Relaxed structures: Fm-3m KBr(100) on Fddd SrN6(001)

5 cells of KBr(100) on 3 of SrN6(001), with [001] along [110]; the film is strained by +3.4% and −4.3% in the plane and +0.3% along its normal. The learned potential PET-MAD placed the film on the substrate, for up to three pairs of terminations. DFT then relaxed up to 6 Å on each side of the interface, with the rest of the substrate held and the rest of the film rigid, and the same atoms of each slab alone.

The interface (30 Br, 30 K, 126 N and 21 Sr atoms), relaxed in r2SCAN+rVV10:
207
Lattice="3.0525 5.7837 0 -15.2623 5.7837 0 0 0 53.76" pbc="T T F"
N -13.376 5.602 7.062
N -7.271 5.602 7.062
N -1.166 5.602 7.062
N -12.219 5.762 7.067
N -6.114 5.762 7.067
N -0.009 5.762 7.067
N -11.061 5.923 7.069
N -4.956 5.923 7.069
N 1.149 5.923 7.069
Sr -0.006 0.007 8.678
Sr -9.164 5.791 8.678
Sr -3.059 5.791 8.678
N -0.603 2.186 10.009
N -7.633 2.9 9.99
N -1.528 2.9 9.99
N -8.559 3.614 10.004
N -2.454 3.614 10.004
N -9.76 7.97 10.009
N -3.655 7.97 10.009
N -10.686 8.684 9.99
N -11.611 9.397 10.004
N -11.318 5.034 10.113
N -5.213 5.034 10.113
N 0.892 5.034 10.113
N -12.212 5.788 10.12
N -6.107 5.788 10.12
N -0.002 5.788 10.12
N -13.105 6.544 10.102
N -7 6.544 10.102
N -0.895 6.544 10.102
Sr -4.581 2.894 11.557
Sr 1.524 2.894 11.557
Sr -7.633 8.678 11.557
N 0 0 12.999
N -2.415 2.12 12.981
N -7.631 2.892 12.998
N -1.526 2.892 12.998
N -6.742 3.663 12.981
N -0.638 3.663 12.981
N -10.046 5.012 13.016
N -3.941 5.012 13.016
N 2.164 5.012 13.016
N -9.157 5.784 12.999
N -3.053 5.784 12.999
N -14.374 6.555 13.016
N -8.269 6.555 13.016
N -2.164 6.555 13.016
N -11.572 7.904 12.981
N -5.467 7.904 12.981
N -10.684 8.675 12.998
N -9.795 9.447 12.981
Sr -12.21 5.784 14.45
Sr -6.105 5.784 14.45
Sr 0 5.784 14.45
N 0 0 15.901
N -0.889 0.771 15.884
N -3.69 2.12 15.919
N -4.579 2.892 15.902
N 1.526 2.892 15.902
N -5.467 3.663 15.919
N 0.638 3.663 15.919
N -8.269 5.012 15.884
N -2.164 5.012 15.884
N -9.157 5.784 15.901
N -3.053 5.784 15.901
N -10.046 6.555 15.884
N -3.941 6.555 15.884
N -12.847 7.904 15.919
N -6.742 7.904 15.919
N -7.631 8.675 15.902
N -8.52 9.447 15.919
N -11.321 10.796 15.884
Sr -7.631 2.892 17.353
Sr -1.526 2.892 17.353
Sr -10.684 8.675 17.353
N -5.467 2.12 18.787
N 0.638 2.12 18.787
N -4.579 2.892 18.804
N 1.526 2.892 18.804
N -3.69 3.663 18.787
N -13.098 5.012 18.822
N -6.994 5.012 18.822
N -0.889 5.012 18.822
N -12.21 5.784 18.805
N -6.105 5.784 18.805
N 0 5.784 18.805
N -11.321 6.555 18.822
N -5.216 6.555 18.822
N 0.889 6.555 18.822
N -8.52 7.904 18.787
N -7.631 8.675 18.804
N -12.847 9.447 18.787
N -6.742 9.447 18.787
Sr 0 0 20.256
Sr -9.157 5.784 20.256
Sr -3.053 5.784 20.256
N -0.638 2.12 21.725
N -7.631 2.892 21.708
N -1.526 2.892 21.708
N -8.52 3.663 21.725
N -2.415 3.663 21.725
N -11.321 5.012 21.689
N -5.216 5.012 21.689
N 0.889 5.012 21.689
N -12.21 5.784 21.706
N -6.105 5.784 21.706
N 0 5.784 21.706
N -13.098 6.555 21.689
N -6.994 6.555 21.689
N -0.889 6.555 21.689
N -9.795 7.904 21.725
N -3.69 7.904 21.725
N -10.684 8.675 21.708
N -11.572 9.447 21.725
Sr -13.679 8.65 23.148
Sr -4.637 2.92 23.151
Sr -7.63 8.675 23.213
N 2.225 5.039 24.532
N -10.108 5.1 24.522
N -4.093 5.112 24.523
N -15.158 5.754 24.523
N -9.159 5.785 24.505
N -3.162 5.82 24.524
N -14.228 6.462 24.524
N -8.209 6.469 24.529
N -2.23 6.534 24.534
N -2.499 2.245 24.621
N -1.527 2.895 24.631
N -0.555 3.544 24.613
N -6.727 3.583 24.792
N -11.591 7.99 24.791
N -5.557 7.973 24.903
N -10.65 8.685 24.855
N -4.614 8.669 24.858
N -9.706 9.38 24.897
Sr -0.004 5.785 25.773
Sr -12.133 5.83 26.244
Sr -6.191 5.743 26.261
N -8.445 4.829 27.256
N -9.164 5.758 27.273
N -9.882 6.689 27.263
N -0.173 0.448 27.506
N -4.058 5.293 27.533
N -2.889 5.282 27.498
N -1.719 5.265 27.498
N -14.265 6.215 27.534
N 1.711 6.254 27.512
Br -6.843 6.532 29.625
Br -11.473 5.008 29.658
K -8.454 3.616 29.907
K -9.868 7.923 29.907
K -0.007 5.76 29.979
Br -2.725 7.657 30.127
Br -12.553 9.65 30.13
Br -1.535 2.87 30.229
K -4.175 4.682 30.264
K -14.155 6.842 30.265
Br -8.546 3.53 33.241
Br -9.786 7.998 33.243
K -11.346 5.122 33.263
K -6.989 6.407 33.268
K -2.715 7.55 33.346
K -12.568 9.759 33.347
K -1.537 2.87 33.388
Br -4.287 4.68 33.437
Br -0.011 5.762 33.351
Br -14.051 6.846 33.438
Br -1.537 2.871 36.614
K -8.558 3.45 36.614
K -4.284 4.606 36.614
Br -11.305 5.185 36.614
K -0.011 5.763 36.614
Br -7.032 6.341 36.614
K -14.052 6.92 36.614
Br -2.758 7.498 36.614
K -9.779 8.077 36.614
Br -12.526 9.812 36.614
K -1.537 2.871 39.895
Br -8.558 3.45 39.895
Br -4.284 4.606 39.895
K -11.305 5.185 39.895
Br -0.011 5.763 39.895
K -7.032 6.341 39.895
Br -14.052 6.92 39.895
K -2.758 7.498 39.895
Br -9.779 8.077 39.895
K -12.526 9.812 39.895
Br -1.541 2.868 43.171
K -8.546 3.456 43.18
K -4.273 4.613 43.18
Br -11.309 5.181 43.171
K 0.001 5.769 43.18
Br -7.036 6.338 43.171
K -14.041 6.926 43.18
Br -2.762 7.495 43.171
K -9.767 8.083 43.18
Br -12.53 9.808 43.171
K -1.536 2.868 46.44
K -11.303 5.182 46.44
K -7.03 6.338 46.44
K -2.756 7.495 46.44
K -12.524 9.809 46.44
Br -8.557 3.444 46.459
Br -4.284 4.601 46.459
Br -0.01 5.758 46.459
Br -14.052 6.915 46.459
Br -9.778 8.071 46.459

The strained slab of Fm-3m KBr(100) alone (30 Br and 30 K atoms), relaxed in r2SCAN+rVV10:
60
Lattice="3.0525 5.7837 0 -15.2623 5.7837 0 0 0 30.24" pbc="T T F"
Br -1.55 2.865 6.915
K -8.572 3.44 6.948
Br -11.316 5.183 6.923
K -0.022 5.758 6.942
Br -7.048 6.33 6.923
Br -2.776 7.487 6.917
K -9.787 8.072 6.948
Br -12.535 9.812 6.918
K -4.296 4.596 6.959
K -14.06 6.918 6.96
K -1.55 2.866 10.197
Br -8.573 3.441 10.213
Br -4.3 4.599 10.216
K -11.315 5.178 10.199
Br -0.026 5.757 10.208
K -7.045 6.337 10.199
Br -14.066 6.915 10.216
K -2.77 7.49 10.199
Br -9.793 8.074 10.211
K -12.539 9.808 10.199
Br -1.552 2.872 13.479
K -8.573 3.45 13.479
K -4.299 4.607 13.479
Br -11.32 5.185 13.479
K -0.026 5.764 13.479
Br -7.046 6.342 13.479
K -14.067 6.92 13.479
Br -2.773 7.499 13.479
K -9.794 8.077 13.479
Br -12.541 9.812 13.479
K -1.552 2.872 16.761
Br -8.573 3.45 16.761
Br -4.299 4.607 16.761
K -11.32 5.185 16.761
Br -0.026 5.764 16.761
K -7.046 6.342 16.761
Br -14.067 6.92 16.761
K -2.773 7.499 16.761
Br -9.794 8.077 16.761
K -12.541 9.812 16.761
Br -1.556 2.868 20.037
K -8.561 3.456 20.046
K -4.288 4.613 20.046
Br -11.324 5.182 20.037
K -0.014 5.77 20.046
Br -7.051 6.338 20.037
K -14.056 6.927 20.046
Br -2.777 7.495 20.037
K -9.782 8.083 20.046
Br -12.545 9.809 20.037
K -1.55 2.869 23.306
Br -8.572 3.445 23.325
Br -4.299 4.601 23.325
K -11.318 5.182 23.306
Br -0.025 5.758 23.325
K -7.045 6.339 23.306
Br -14.067 6.915 23.325
K -2.771 7.496 23.306
Br -9.793 8.072 23.325
K -12.539 9.809 23.306

The interface (30 Br, 30 K, 126 N and 21 Sr atoms), relaxed in r2SCAN+rVV10:
207
Lattice="3.0525 5.7837 0 -15.2623 5.7837 0 0 0 53.76" pbc="T T F"
N 0.957 1.886 7.247
N -4.595 2.918 7.238
N 1.509 2.918 7.238
N -10.147 3.95 7.212
N -4.043 3.95 7.212
N 2.062 3.95 7.212
N -8.2 7.67 7.247
N -2.096 7.669 7.247
N -7.648 8.702 7.238
Sr -0.007 0.013 8.665
Sr -9.164 5.797 8.665
Sr -3.059 5.797 8.665
N -0.646 2.128 10.116
N -7.635 2.893 10.084
N -1.53 2.893 10.084
N -8.52 3.658 10.085
N -2.415 3.658 10.085
N -11.309 5.036 10.074
N -5.204 5.036 10.074
N 0.901 5.036 10.074
N -12.211 5.781 10.093
N -6.106 5.781 10.093
N -0.001 5.781 10.093
N -13.112 6.527 10.074
N -7.007 6.527 10.074
N -0.903 6.527 10.074
N -9.804 7.911 10.116
N -3.699 7.911 10.116
N -10.688 8.677 10.084
N -11.572 9.442 10.085
Sr -4.579 2.892 11.559
Sr 1.526 2.892 11.559
Sr -7.631 8.676 11.559
N 0 0 13.011
N -2.415 2.12 12.993
N -7.631 2.892 13.01
N -1.526 2.892 13.01
N -6.742 3.663 12.993
N -0.638 3.663 12.993
N -10.046 5.012 13.028
N -3.941 5.012 13.028
N 2.164 5.012 13.028
N -9.157 5.784 13.011
N -3.053 5.784 13.011
N -14.374 6.555 13.028
N -8.269 6.555 13.028
N -2.164 6.555 13.028
N -11.572 7.904 12.993
N -5.467 7.904 12.993
N -10.684 8.675 13.01
N -9.795 9.447 12.993
Sr -12.21 5.784 14.462
Sr -6.105 5.784 14.462
Sr 0 5.784 14.462
N 0 0 15.913
N -0.889 0.771 15.896
N -3.69 2.12 15.931
N -4.579 2.892 15.914
N 1.526 2.892 15.914
N -5.467 3.663 15.931
N 0.638 3.663 15.931
N -8.269 5.012 15.896
N -2.164 5.012 15.896
N -9.157 5.784 15.913
N -3.053 5.784 15.913
N -10.046 6.555 15.896
N -3.941 6.555 15.896
N -12.847 7.904 15.931
N -6.742 7.904 15.931
N -7.631 8.675 15.914
N -8.52 9.447 15.931
N -11.321 10.796 15.896
Sr -7.631 2.892 17.365
Sr -1.526 2.892 17.365
Sr -10.684 8.675 17.365
N -5.467 2.12 18.799
N 0.638 2.12 18.799
N -4.579 2.892 18.816
N 1.526 2.892 18.816
N -3.69 3.663 18.799
N -13.098 5.012 18.834
N -6.994 5.012 18.834
N -0.889 5.012 18.834
N -12.21 5.784 18.817
N -6.105 5.784 18.817
N 0 5.784 18.817
N -11.321 6.555 18.834
N -5.216 6.555 18.834
N 0.889 6.555 18.834
N -8.52 7.904 18.799
N -7.631 8.675 18.816
N -12.847 9.447 18.799
N -6.742 9.447 18.799
Sr 0 0 20.268
Sr -9.157 5.784 20.268
Sr -3.053 5.784 20.268
N -0.638 2.12 21.737
N -7.631 2.892 21.72
N -1.526 2.892 21.72
N -8.52 3.663 21.737
N -2.415 3.663 21.737
N -11.321 5.012 21.701
N -5.216 5.012 21.701
N 0.889 5.012 21.701
N -12.21 5.784 21.718
N -6.105 5.784 21.718
N 0 5.784 21.718
N -13.098 6.555 21.701
N -6.994 6.555 21.701
N -0.889 6.555 21.701
N -9.795 7.904 21.737
N -3.69 7.904 21.737
N -10.684 8.675 21.72
N -11.572 9.447 21.737
Sr -4.625 2.916 23.176
Sr -13.686 8.648 23.176
Sr -7.629 8.674 23.255
N -2.411 2.126 24.5
N -1.524 2.887 24.524
N -0.636 3.647 24.507
N -5.375 7.82 24.509
N -9.88 9.528 24.508
N -3.989 5.033 24.633
N 2.217 5.017 24.569
N -15.203 5.777 24.593
N -3.096 5.787 24.594
N -14.311 6.53 24.642
N -2.202 6.546 24.579
N -4.557 8.648 24.646
N -10.697 8.699 24.644
N -11.526 7.874 24.749
N -6.778 3.688 24.752
N -10.043 5.024 24.826
N -9.147 5.781 24.82
N -8.252 6.538 24.832
Sr 0.01 5.777 25.803
Sr -12.242 5.734 26.262
Sr -6.048 5.821 26.264
N -6.494 8.303 27.137
N -7.61 8.671 27.125
N -8.726 9.038 27.121
N -3.787 1.779 27.372
N -4.269 2.844 27.373
N 1.267 2.933 27.378
N -4.751 3.913 27.409
N 0.794 4.002 27.371
N -13.523 7.645 27.42
Br -11.173 5.504 29.455
Br -7.055 6.029 29.462
K -9.627 8.302 29.775
K -5.542 9.01 29.776
K 0.048 5.761 29.907
Br -1.479 2.869 30.059
K -4.293 4.373 30.145
Br -2.896 7.287 30.104
Br -12.275 10.017 30.1
K -13.93 7.147 30.151
Br -8.557 3.416 33.114
Br -9.643 8.103 33.112
K -11.219 5.242 33.156
Br 0.056 5.757 33.248
K -6.981 6.277 33.157
K -1.471 2.866 33.266
Br -4.285 4.542 33.329
Br -13.917 6.973 33.332
K -2.729 7.419 33.281
K -12.421 9.879 33.281
Br -1.469 2.866 36.511
K -8.49 3.444 36.511
K -4.216 4.601 36.511
Br -11.237 5.179 36.511
K 0.057 5.758 36.511
Br -6.963 6.336 36.511
K -13.984 6.915 36.511
Br -2.69 7.493 36.511
K -9.711 8.071 36.511
Br -12.458 9.806 36.511
K -1.469 2.866 39.792
Br -8.49 3.444 39.792
Br -4.216 4.601 39.792
K -11.237 5.179 39.792
Br 0.057 5.758 39.792
K -6.963 6.336 39.792
Br -13.984 6.915 39.792
K -2.69 7.493 39.792
Br -9.711 8.071 39.792
K -12.458 9.806 39.792
Br -1.473 2.862 43.068
K -8.478 3.451 43.077
K -4.205 4.607 43.077
Br -11.241 5.176 43.068
K 0.069 5.764 43.077
Br -6.968 6.332 43.068
K -13.973 6.921 43.077
Br -2.694 7.489 43.068
K -9.699 8.078 43.077
Br -12.462 9.803 43.068
K -1.468 2.863 46.337
K -11.235 5.176 46.337
K -6.962 6.333 46.337
K -2.688 7.49 46.337
K -12.456 9.803 46.337
Br -8.489 3.439 46.356
Br -4.216 4.596 46.356
Br 0.058 5.752 46.356
Br -13.984 6.909 46.356
Br -9.71 8.066 46.356
